Relaxed structures from a DFT study of F on O's site in amorphous In-Zn oxide (In:Zn = 1:2)

They can include metastable forms and reference structures, such as a clean host or a free molecule. Learned potentials proposed many of the starting structures, and made any amorphous part.

A periodic cell (FIn24O83Zn48, charge +1), relaxed in r2SCAN:
156
Lattice="12.443 0 0 0 12.443 0 0 0 12.443" pbc="T T T"
Zn 10.797 6.395 0
O 8.828 5.995 0.088
O 1.514 6.515 0.143
O 8.94 9.564 0.219
O 3.739 10.774 0.303
Zn 7.732 1.815 0.511
In 4.37 0.363 0.628
In 3.748 6.138 0.552
In 11.056 9.488 0.609
O 2.147 0.291 1.053
O 4.795 2.37 1.116
O 4.102 8.207 1.053
Zn 0.727 1.639 1.23
O 8.465 0.074 1.339
O 11.113 1.961 1.286
O 0.732 9.609 1.38
O 11.258 7.537 1.489
Zn 6.055 7.83 1.472
O 6.51 10.368 1.472
O 5.782 5.793 1.571
O 0.747 3.757 1.7
Zn 3.187 3.243 1.768
In 7.851 5.173 1.897
In 1.008 7.575 1.879
In 10.51 12.424 1.866
O 7.609 3.013 2.094
In 8.33 9.608 2.305
In 4.108 10.03 2.321
Zn 11.311 3.597 2.351
O 3.269 5.144 2.442
O 7.804 7.596 2.418
O 10.349 10.281 2.555
O 9.808 4.856 2.75
Zn 6.767 11.93 2.663
O 4.575 12.113 2.728
O 0.04 0.053 2.824
Zn 5.78 2.497 2.771
Zn 10.639 6.588 3.032
Zn 2.536 0.158 3.052
Zn 0.575 10.616 3.073
O 2.482 2.076 3.219
Zn 1.487 4.796 3.182
O 0.104 6.166 3.318
O 2.386 7.686 3.507
Zn 8.375 1.835 3.593
In 5.026 5.48 3.567
O 5.155 8.892 3.708
O 6.575 1.024 3.825
O 2.457 10.77 3.8
O 9.905 0.642 3.959
O 7.77 10.715 4.029
O 7.14 5.324 4.088
O 11.433 3.178 4.293
O 4.935 3.478 4.328
Zn 7.974 7.08 4.338
O 0.042 9.269 4.394
Zn 10.592 9.429 4.367
In 11.963 1.114 4.553
Zn 9.592 4.109 4.57
O 9.943 7.536 4.563
Zn 4.963 0.306 4.726
In 0.785 7.372 4.87
Zn 6.357 9.73 5.015
In 2.893 2.76 5.138
O 1.86 4.711 5.106
In 3.716 8.231 5.051
Zn 8.963 11.812 5.125
O 8.288 2.889 5.26
Zn 6.559 3.758 5.435
O 4.671 6.33 5.5
Zn 1.417 10.297 5.612
O 0.187 11.844 5.743
O 7.331 8.178 5.767
O 0.872 2.121 5.907
O 5.563 11.302 5.891
O 3.659 0.99 6.037
In 12.361 4.17 5.967
O 10.006 10.343 5.974
O 10.243 4.845 6.229
Zn 10.538 6.762 6.29
O 1.939 8.463 6.3
Zn 3.277 5.385 6.475
O 0.033 6.328 6.514
Zn 6.163 7.05 6.823
O 4.73 8.838 6.769
Zn 8.675 9.153 6.781
O 8.565 0.093 6.965
Zn 8.074 1.946 6.958
O 3.2 3.6 7.149
Zn 11.233 11.31 7.098
In 1.365 0.509 7.215
O 6.242 2.776 7.229
Zn 6.794 11.888 7.279
In 4.265 10.777 7.493
O 7.362 5.423 7.556
O 2.189 11.021 7.569
Zn 9.138 4.418 7.748
O 9.736 7.77 7.68
Zn 1.306 7.267 7.78
In 4.373 1.962 7.927
O 7.582 10.21 8.036
O 12.22 3.691 8.069
O 3.046 6.425 8.127
O 11.866 0.379 8.159
O 9.159 2.596 8.436
O 5.287 0.057 8.455
Zn 11.105 2.122 8.465
Zn 1.72 3.403 8.496
Zn 4.172 7.947 8.481
Zn 6.21 4.246 8.579
O 2.356 1.582 8.734
Zn 8.282 6.763 8.728
O 6.115 7.493 8.848
Zn 8.958 11.343 8.76
O 10.804 10.492 8.999
O 0.082 7.269 9.268
O 9.746 5.39 9.418
O 3.963 9.674 9.359
In 11.864 5.234 9.499
In 10.627 8.451 9.477
Zn 2.095 10.39 9.489
O 4.654 3.686 9.594
Zn 6.918 9.221 9.572
Zn 3.363 5.29 9.773
O 1.487 4.707 9.955
O 8.588 8.162 10.072
Zn 8.938 1.624 10.201
O 10.945 1.608 10.354
F 6.992 4.977 10.423
In 11.486 12.056 10.355
Zn 5.452 12.345 10.388
O 1.179 11.836 10.489
O 8.833 12.148 10.473
Zn 5.943 6.622 10.628
Zn 1.987 1.212 10.659
O 6.117 10.506 10.797
O 4.04 6.716 10.936
O 3.915 1.041 11.065
Zn 8.94 4.659 11.075
Zn 0.893 7.726 11.101
O 1.993 9.274 11.117
Zn 4.425 2.909 11.424
O 11.354 8.126 11.416
In 4.396 9.159 11.502
O 11.488 4.748 11.601
O 8.816 2.855 11.688
O 0.833 2.282 11.762
Zn 11.041 2.665 11.926
O 6.335 7.974 11.927
Zn 8.286 7.835 11.976
O 6.385 0.567 12.075
In 1.149 4.345 12.088
In 7.64 11.247 12.132
O 3.248 4.175 12.305
In 1.55 10.983 12.427
O 11.547 11.466 12.436

A periodic cell (FIn24O83Zn48, charge +1), relaxed in HSE06:
156
Lattice="12.443 0 0 0 12.443 0 0 0 12.443" pbc="T T T"
O 8.83 5.996 0.105
O 1.514 6.524 0.149
O 8.947 9.574 0.214
O 3.73 10.771 0.318
Zn 7.751 1.814 0.507
In 4.365 0.358 0.631
In 3.747 6.151 0.558
In 11.051 9.49 0.603
O 2.134 0.283 1.039
O 4.772 2.361 1.118
O 4.105 8.215 1.05
Zn 0.723 1.642 1.213
O 8.485 0.078 1.333
O 11.119 1.957 1.284
O 0.726 9.608 1.37
O 11.263 7.546 1.482
Zn 6.057 7.844 1.47
O 6.534 10.371 1.456
O 5.79 5.805 1.583
O 0.76 3.765 1.699
Zn 3.183 3.259 1.774
In 7.852 5.171 1.911
In 1.001 7.582 1.87
In 10.512 12.427 1.87
O 7.606 3.021 2.085
In 8.337 9.626 2.29
In 4.055 10.026 2.335
Zn 11.323 3.588 2.361
O 3.281 5.163 2.445
O 7.806 7.628 2.418
O 10.348 10.285 2.547
Zn 6.754 11.918 2.655
O 4.565 12.097 2.721
O 0.027 0.059 2.832
Zn 5.78 2.493 2.757
O 9.811 4.855 2.755
Zn 2.527 0.169 3.03
Zn 10.645 6.588 3.024
Zn 0.556 10.616 3.061
O 2.486 2.082 3.225
Zn 1.497 4.817 3.185
O 0.117 6.188 3.31
O 2.371 7.719 3.499
Zn 8.365 1.825 3.588
In 5.038 5.47 3.563
O 5.117 8.917 3.714
O 6.568 1.017 3.808
O 2.438 10.78 3.777
O 9.91 0.642 3.963
O 7.771 10.71 4.02
O 7.144 5.335 4.077
O 11.442 3.17 4.303
O 4.939 3.482 4.315
Zn 7.975 7.097 4.327
O 0.03 9.287 4.402
Zn 10.58 9.431 4.369
In 11.961 1.11 4.556
Zn 9.602 4.107 4.579
O 9.949 7.532 4.561
Zn 4.97 0.293 4.728
In 0.775 7.404 4.854
Zn 6.35 9.731 5
In 2.883 2.752 5.139
O 1.855 4.686 5.109
In 3.713 8.211 5.055
Zn 8.957 11.809 5.126
O 8.288 2.887 5.25
Zn 6.554 3.736 5.427
O 4.665 6.325 5.485
Zn 1.423 10.309 5.596
O 7.328 8.185 5.765
O 0.189 11.852 5.751
O 0.865 2.109 5.912
O 5.553 11.29 5.905
O 3.67 1.004 6.025
In 12.365 4.167 5.968
O 10.001 10.346 5.98
O 10.261 4.84 6.235
Zn 10.542 6.759 6.289
O 1.937 8.467 6.283
Zn 3.278 5.376 6.473
O 0.042 6.334 6.476
Zn 6.168 7.06 6.827
O 4.711 8.827 6.771
Zn 8.676 9.147 6.791
O 8.542 0.087 6.966
Zn 8.084 1.945 6.952
O 3.206 3.59 7.142
Zn 11.24 11.302 7.099
In 1.359 0.507 7.22
O 6.24 2.762 7.231
Zn 6.783 11.866 7.297
In 4.264 10.76 7.5
O 7.37 5.418 7.571
O 2.204 11.034 7.565
O 9.746 7.767 7.688
Zn 9.154 4.418 7.757
Zn 1.295 7.252 7.761
In 4.37 1.951 7.909
O 12.226 3.699 8.069
O 3.037 6.423 8.122
O 7.587 10.2 8.052
O 11.877 0.368 8.167
O 9.176 2.589 8.425
O 5.27 0.05 8.457
Zn 11.12 2.116 8.476
Zn 1.728 3.401 8.492
Zn 4.171 7.941 8.491
Zn 6.215 4.227 8.581
O 2.36 1.578 8.725
Zn 8.296 6.751 8.737
Zn 8.956 11.341 8.771
O 6.11 7.488 8.85
O 10.802 10.489 9.017
O 0.071 7.259 9.262
O 9.764 5.379 9.429
O 3.965 9.671 9.367
In 11.874 5.229 9.51
In 10.623 8.448 9.482
Zn 2.11 10.403 9.495
O 4.652 3.684 9.595
Zn 6.919 9.211 9.585
Zn 3.36 5.292 9.781
O 1.486 4.701 9.96
O 8.596 8.149 10.077
Zn 8.945 1.622 10.194
O 10.948 1.575 10.357
F 6.993 4.983 10.429
In 11.507 12.042 10.355
Zn 5.451 12.344 10.395
O 1.183 11.835 10.5
O 8.775 12.157 10.468
Zn 5.936 6.625 10.633
Zn 1.994 1.209 10.658
O 6.112 10.503 10.81
O 4.039 6.712 10.948
O 3.915 1.039 11.08
Zn 8.937 4.664 11.09
Zn 0.893 7.735 11.098
O 1.993 9.283 11.119
Zn 4.419 2.912 11.432
O 11.354 8.134 11.41
In 4.409 9.175 11.518
O 11.505 4.754 11.602
O 8.832 2.852 11.68
O 0.838 2.298 11.754
Zn 11.055 2.657 11.916
O 6.333 7.98 11.922
Zn 8.284 7.843 11.983
O 6.374 0.56 12.1
In 1.157 4.351 12.092
In 7.634 11.255 12.136
O 3.248 4.194 12.309
Zn 10.798 6.401 12.438
In 1.551 10.974 12.426
O 11.544 11.454 12.424

A periodic cell (FIn24O83Zn48, charge -1), relaxed in r2SCAN:
156
Lattice="12.443 0 0 0 12.443 0 0 0 12.443" pbc="T T T"
Zn 10.784 6.382 0.014
O 11.625 11.469 0.029
O 8.822 5.981 0.093
O 1.547 6.521 0.115
O 9.025 9.491 0.267
O 3.671 10.764 0.294
In 3.794 6.165 0.525
In 4.404 0.32 0.571
In 11.128 9.474 0.592
Zn 7.748 1.781 0.653
O 2.145 0.336 0.999
O 4.114 8.243 1.007
O 4.817 2.337 1.113
Zn 0.753 1.696 1.195
O 11.161 1.947 1.261
O 8.544 0.019 1.354
O 0.798 9.615 1.425
O 6.608 10.271 1.424
O 11.3 7.524 1.497
Zn 6.072 7.951 1.524
O 5.794 5.855 1.576
O 0.716 3.793 1.679
Zn 3.245 3.27 1.76
In 7.858 5.193 1.924
In 1.046 7.564 1.854
In 10.572 12.419 1.878
O 7.606 3.026 2.172
Zn 11.285 3.573 2.347
In 8.431 9.586 2.333
O 3.276 5.195 2.439
In 3.826 9.941 2.376
O 7.822 7.598 2.461
O 10.447 10.27 2.583
Zn 6.693 11.823 2.627
O 4.53 12.009 2.675
Zn 5.776 2.472 2.781
O 9.83 4.87 2.757
O 0.085 0.069 2.88
Zn 2.465 0.193 2.997
Zn 10.685 6.587 3.055
Zn 0.505 10.6 3.111
O 2.479 2.12 3.176
Zn 1.495 4.762 3.17
O 0.171 6.199 3.32
O 2.426 7.855 3.476
In 5.054 5.488 3.567
Zn 8.332 1.786 3.701
O 5.118 8.905 3.688
O 6.539 0.94 3.764
O 2.388 10.832 3.829
O 9.919 0.629 3.945
O 7.786 10.701 4.014
O 7.159 5.333 4.092
O 11.431 3.175 4.291
O 4.938 3.487 4.3
Zn 7.988 7.081 4.384
Zn 10.58 9.447 4.439
O 0.03 9.294 4.49
Zn 4.887 0.215 4.647
In 11.93 1.103 4.609
Zn 9.561 4.089 4.579
O 9.954 7.551 4.558
In 0.834 7.412 4.861
Zn 6.371 9.722 4.971
In 2.873 2.752 5.126
O 1.859 4.706 5.092
In 3.768 8.225 5.122
Zn 8.932 11.853 5.138
O 8.296 2.869 5.31
Zn 6.557 3.663 5.437
O 4.682 6.32 5.504
Zn 1.4 10.334 5.676
O 7.326 8.199 5.799
O 5.424 11.196 5.833
O 0.122 11.844 5.812
O 0.871 2.112 5.919
O 3.706 1.03 5.952
In 12.346 4.179 5.966
O 9.949 10.381 5.998
O 10.248 4.899 6.198
Zn 10.549 6.796 6.301
O 1.972 8.465 6.313
Zn 3.296 5.369 6.478
O 0.052 6.352 6.482
O 8.401 0.208 6.844
Zn 6.194 7.059 6.901
O 4.72 8.765 6.891
Zn 8.633 9.226 6.862
O 3.171 3.596 7.147
Zn 6.629 12.009 7.112
O 6.205 2.799 7.209
Zn 11.185 11.237 7.198
In 1.197 0.519 7.325
Zn 8.142 2.049 7.394
O 7.398 5.428 7.594
In 4.211 10.691 7.584
O 2.126 11.026 7.583
Zn 9.183 4.216 7.696
O 9.746 7.813 7.68
Zn 1.305 7.246 7.786
In 4.353 1.938 7.881
O 7.539 10.338 8.028
O 11.644 0.487 8.122
O 12.182 3.668 8.054
O 3.04 6.403 8.129
Zn 10.728 2.203 8.344
O 5.109 12.43 8.363
Zn 1.671 3.388 8.471
Zn 6.25 4.212 8.593
Zn 4.164 7.893 8.638
O 2.337 1.586 8.716
Zn 8.385 6.701 8.734
Zn 8.47 11.826 8.849
O 6.139 7.517 8.899
O 11.384 10.368 8.967
O 7.415 1.071 9.291
O 0.06 7.198 9.258
O 9.715 5.254 9.393
In 11.841 5.184 9.496
In 10.683 8.514 9.464
Zn 7.009 9.236 9.53
O 3.866 9.622 9.483
Zn 1.883 10.379 9.459
O 4.663 3.678 9.583
Zn 3.374 5.23 9.745
O 1.487 4.686 9.948
O 8.637 8.144 10.056
Zn 5.819 0.208 10.242
O 10.757 1.697 10.264
In 11.409 12.082 10.308
Zn 8.798 1.498 10.501
F 6.984 4.938 10.485
O 1.131 11.969 10.45
O 9.221 11.827 10.624
Zn 2.062 1.238 10.665
Zn 5.988 6.624 10.654
O 6.249 10.591 10.736
O 4.083 6.634 10.903
O 4.016 1.073 11.033
Zn 8.932 4.609 11.101
Zn 0.843 7.683 11.079
O 1.662 9.363 11.065
Zn 4.452 2.931 11.419
O 11.304 8.061 11.422
In 4.608 9.327 11.523
O 11.494 4.753 11.604
O 0.812 2.31 11.708
Zn 11.07 2.661 11.885
O 8.86 2.863 11.868
O 6.371 8.004 11.938
Zn 8.327 7.825 11.961
In 1.164 4.363 12.075
O 6.466 0.516 12.186
In 7.75 11.19 12.159
O 3.262 4.169 12.334
In 1.468 11.04 12.377

A periodic cell (FIn24O83Zn48, charge -1), relaxed in HSE06:
156
Lattice="12.443 0 0 0 12.443 0 0 0 12.443" pbc="T T T"
Zn 10.785 6.383 0.013
O 11.623 11.454 0.033
O 8.823 5.979 0.109
O 1.542 6.529 0.133
O 9.019 9.499 0.264
O 3.677 10.769 0.291
In 3.785 6.176 0.538
In 4.4 0.327 0.564
Zn 7.764 1.786 0.648
In 11.114 9.472 0.596
O 2.135 0.319 0.99
O 4.129 8.254 1.008
O 4.8 2.334 1.112
Zn 0.752 1.692 1.188
O 11.164 1.94 1.264
O 8.557 0.024 1.354
O 0.782 9.608 1.414
O 6.609 10.29 1.413
O 11.301 7.528 1.494
Zn 6.078 7.931 1.503
O 5.797 5.855 1.581
O 0.731 3.796 1.684
Zn 3.241 3.28 1.766
In 7.859 5.189 1.935
In 1.033 7.573 1.858
In 10.574 12.417 1.883
O 7.606 3.035 2.159
In 8.417 9.606 2.319
Zn 11.302 3.562 2.362
O 3.292 5.202 2.445
In 3.863 9.964 2.363
O 7.822 7.629 2.452
O 10.425 10.271 2.573
Zn 6.705 11.84 2.616
O 4.537 12.022 2.661
Zn 5.779 2.476 2.766
O 9.832 4.865 2.757
O 0.073 0.067 2.887
Zn 2.479 0.193 2.979
Zn 10.682 6.583 3.047
Zn 0.522 10.6 3.097
O 2.487 2.116 3.182
Zn 1.506 4.792 3.172
O 0.169 6.211 3.319
O 2.406 7.832 3.482
In 5.066 5.482 3.568
Zn 8.335 1.788 3.698
O 5.091 8.926 3.703
O 6.542 0.952 3.756
O 2.401 10.825 3.802
O 9.924 0.628 3.947
O 7.778 10.702 4.004
O 7.163 5.356 4.067
O 11.435 3.161 4.303
O 4.943 3.494 4.292
Zn 7.985 7.106 4.369
Zn 10.579 9.447 4.425
O 0.028 9.305 4.478
In 11.93 1.094 4.61
Zn 9.565 4.094 4.586
O 9.958 7.55 4.554
Zn 4.912 0.219 4.653
In 0.818 7.432 4.853
Zn 6.361 9.728 4.972
In 2.855 2.742 5.126
O 1.847 4.678 5.096
In 3.751 8.22 5.113
Zn 8.93 11.845 5.136
O 8.29 2.877 5.297
Zn 6.542 3.62 5.442
O 4.667 6.325 5.49
Zn 1.403 10.34 5.662
O 7.321 8.206 5.799
O 0.125 11.845 5.817
O 3.721 1.047 5.939
O 0.864 2.094 5.922
O 5.434 11.208 5.85
In 12.344 4.174 5.964
O 9.95 10.373 5.99
O 10.263 4.896 6.199
Zn 10.552 6.795 6.295
O 1.961 8.471 6.3
Zn 3.29 5.365 6.475
O 0.058 6.354 6.457
O 8.405 0.192 6.847
Zn 6.199 7.061 6.898
O 4.691 8.783 6.877
Zn 8.642 9.218 6.864
O 3.174 3.589 7.14
Zn 6.635 11.996 7.149
O 6.196 2.781 7.223
Zn 11.185 11.229 7.197
In 1.186 0.514 7.33
Zn 8.133 2.023 7.409
O 7.389 5.426 7.602
In 4.209 10.698 7.577
O 2.139 11.04 7.583
Zn 9.194 4.216 7.693
O 9.754 7.803 7.685
Zn 1.29 7.235 7.774
In 4.34 1.929 7.864
O 12.19 3.682 8.05
O 7.552 10.326 8.043
O 11.659 0.469 8.13
O 3.031 6.41 8.125
Zn 10.759 2.189 8.359
O 5.091 12.431 8.367
Zn 1.677 3.388 8.47
Zn 6.244 4.201 8.595
Zn 4.157 7.91 8.622
O 2.332 1.581 8.707
Zn 8.404 6.679 8.734
O 6.118 7.52 8.891
Zn 8.485 11.802 8.867
O 11.308 10.369 8.979
O 7.421 1.041 9.292
O 0.048 7.187 9.26
O 9.732 5.241 9.403
In 11.848 5.177 9.506
In 10.675 8.5 9.47
Zn 7.013 9.221 9.536
O 3.879 9.633 9.493
Zn 1.926 10.404 9.478
O 4.653 3.691 9.587
Zn 3.365 5.245 9.753
O 1.483 4.681 9.956
O 8.639 8.12 10.056
Zn 5.819 0.205 10.246
O 10.777 1.667 10.273
In 11.405 12.06 10.322
Zn 8.813 1.485 10.492
F 6.985 4.954 10.487
O 1.122 11.964 10.464
Zn 5.967 6.631 10.644
O 9.222 11.83 10.648
Zn 2.058 1.231 10.662
O 6.263 10.591 10.743
O 4.073 6.629 10.926
O 4.013 1.081 11.041
Zn 8.924 4.612 11.112
Zn 0.836 7.693 11.086
O 1.651 9.372 11.064
Zn 4.441 2.944 11.422
O 11.296 8.068 11.423
In 4.632 9.347 11.532
O 11.509 4.754 11.606
O 0.824 2.323 11.714
O 8.868 2.853 11.849
Zn 11.085 2.652 11.882
O 6.369 8.013 11.921
Zn 8.326 7.828 11.964
In 1.169 4.367 12.084
O 6.463 0.514 12.2
In 7.751 11.202 12.162
O 3.256 4.187 12.343
In 1.462 11.027 12.381
